Relaxed structures: Si0.5Ge0.4375Sn0.0625/Si0.9375Ge0.0625 on Si0.75Ge0.25(001)

Each layer is strained to the substrate's lattice, and an alloy is one quasirandom cell.

A superlattice of the two layers (Ge22Si71Sn3), relaxed in r2SCAN:
96
Lattice="7.7584 0 0 0 7.7584 0 0 0 33.2246" pbc="T T T"
Ge 3.986 0.013 0.649
Ge 7.646 0.01 0.651
Si 3.888 3.872 0.729
Ge 7.75 3.875 0.745
Si 5.815 0.036 2.148
Si 1.972 3.871 2.109
Si 5.787 3.854 2.128
Sn 1.937 0.016 2.181
Si 5.808 1.956 3.535
Ge 5.807 5.816 3.506
Si 1.946 2.097 3.616
Si 1.949 5.672 3.567
Si 3.885 1.981 4.939
Si 7.748 2.011 4.911
Ge 0.025 5.75 4.943
Ge 3.85 5.781 4.975
Ge 0.089 0.041 6.259
Si 3.79 0.04 6.261
Si 3.895 3.843 6.376
Si 7.741 3.842 6.374
Ge 1.972 0.054 7.784
Ge 1.939 3.831 7.762
Ge 5.818 3.885 7.766
Sn 5.793 7.753 7.797
Si 1.949 1.955 9.248
Ge 1.948 5.81 9.188
Ge 5.814 2.059 9.319
Si 5.811 5.697 9.26
Si 0.033 1.977 10.625
Ge 7.739 5.769 10.63
Si 3.848 2.004 10.654
Ge 3.899 5.74 10.661
Ge 3.979 0.031 11.972
Ge 7.657 0.032 11.97
Ge 0.035 3.836 12.121
Si 3.852 3.837 12.127
Sn 1.939 0.007 13.513
Si 5.818 0.048 13.458
Si 5.799 3.829 13.461
Si 1.968 3.86 13.543
Ge 5.816 5.816 14.802
Si 5.816 1.942 14.878
Si 1.944 2.047 15.008
Si 1.945 5.702 14.955
Si 3.909 1.954 16.295
Si 7.731 1.959 16.288
Ge 3.891 5.798 16.304
Ge 7.75 5.791 16.297
Si 7.756 0.024 17.642
Si 3.883 0.025 17.652
Si 3.913 3.849 17.688
Si 7.725 3.847 17.69
Si 1.939 0.01 18.997
Si 5.821 0.006 19.004
Si 1.941 3.866 18.994
Si 5.818 3.871 19.059
Si 1.939 5.813 20.338
Si 1.941 1.943 20.359
Si 5.818 1.926 20.383
Si 5.819 5.83 20.37
Si 0.008 1.939 21.71
Si 3.872 1.938 21.72
Si 0.009 5.818 21.706
Si 3.87 5.819 21.707
Si 0.028 0.002 23.045
Si 0.001 3.876 23.061
Si 3.878 3.881 23.07
Si 3.851 7.755 23.054
Si 1.935 0.003 24.417
Ge 5.823 0.002 24.419
Si 1.935 3.877 24.418
Si 5.823 3.877 24.42
Si 1.938 1.937 25.775
Si 5.819 1.963 25.802
Si 1.914 5.822 25.754
Si 5.843 5.796 25.782
Si 0.008 1.94 27.139
Si 3.869 1.941 27.138
Si 0.008 5.821 27.137
Ge 3.87 5.819 27.135
Si 0.002 0 28.498
Si 3.876 0.024 28.512
Si 0.017 3.882 28.481
Si 3.861 3.858 28.502
Si 5.822 3.879 29.799
Si 1.939 0.003 29.864
Si 5.818 0.005 29.854
Si 1.934 3.881 29.864
Si 1.936 1.944 31.215
Si 5.82 1.973 31.17
Si 1.942 5.819 31.224
Si 5.814 5.79 31.171
Si 3.899 1.984 32.535
Si 7.736 1.964 32.528
Si 7.732 5.801 32.537
Si 3.903 5.78 32.555
